Relaxed crystal structures

CaTi4O9 (P4/n), relaxed in r2SCAN+rVV10:
{"group": "P4/n", "origin": 2, "cell": {"a": 8.377, "c": 4.638}, "sites": [["Ca", "2c", 0.25, 0.25, 0.3171], ["Ti", "8g", 0.0417, 0.6547, 0.1588], ["O", "2a", 0.25, 0.75, 0], ["O", "8g", -0.0084, 0.3243, 0.4871], ["O", "8g", 0.0436, 0.146, -0.0116]]}

Ca3PbTi4O12 (Pm), relaxed in r2SCAN+rVV10:
{"group": "Pm", "cell": {"a": 5.427, "b": 7.67, "c": 5.473, "beta": 90.06}, "sites": [["Ca", "1a", 0, 0, 0], ["Ca", "1a", 0.4871, 0, 0.5094], ["Ca", "1b", 0.4946, 0.5, 0.574], ["Pb", "1b", 0.9902, 0.5, 0.048], ["Ti", "2c", 0.494, 0.2445, 0.0365], ["Ti", "2c", 0.9878, 0.247, 0.531], ["O", "1a", 0.5698, 0, 0.0776], ["O", "1a", 0.9246, 0, 0.5595], ["O", "1b", 0.0616, 0.5, 0.5596], ["O", "1b", 0.4495, 0.5, 0.0271], ["O", "2c", 0.2085, 0.2085, 0.2676], ["O", "2c", 0.2796, 0.2082, 0.7695], ["O", "2c", 0.7009, 0.2836, 0.346], ["O", "2c", 0.7761, 0.2683, 0.8335]]}

Ca4Ti3O10 (Pbca), relaxed in r2SCAN+rVV10:
{"group": "Pbca", "cell": {"a": 5.377, "b": 5.434, "c": 26.962}, "sites": [["Ca", "8c", 0.0056, 0.0393, 0.4303], ["Ca", "8c", 0.0072, 0.5393, 0.7948], ["Ti", "4a", 0, 0, 0], ["Ti", "8c", 0.0001, 0.0064, 0.8579], ["O", "8c", 0.0637, 0.5186, 0.2876], ["O", "8c", 0.0738, 0.5174, 0.5704], ["O", "8c", 0.2104, 0.7119, 0.1511], ["O", "8c", 0.2102, 0.7085, 0.8692], ["O", "8c", 0.2086, 0.7089, 0.9891]]}

CaTi2SnO6 (Pmc21), relaxed in r2SCAN+rVV10:
{"group": "Pmc2_1", "cell": {"a": 7.691, "b": 5.495, "c": 5.58}, "sites": [["Ca", "2a", 0, 0.7504, 0.02], ["Sn", "2b", 0.5, 0.7795, 1.0446], ["Ti", "4c", 0.2414, 0.747, 0.5001], ["O", "2a", 0, 0.8166, 0.4497], ["O", "2b", 0.5, 0.7374, 0.4392], ["O", "4c", 0.2046, 0.4728, 0.2407], ["O", "4c", 0.2631, 0.0346, 0.6753]]}
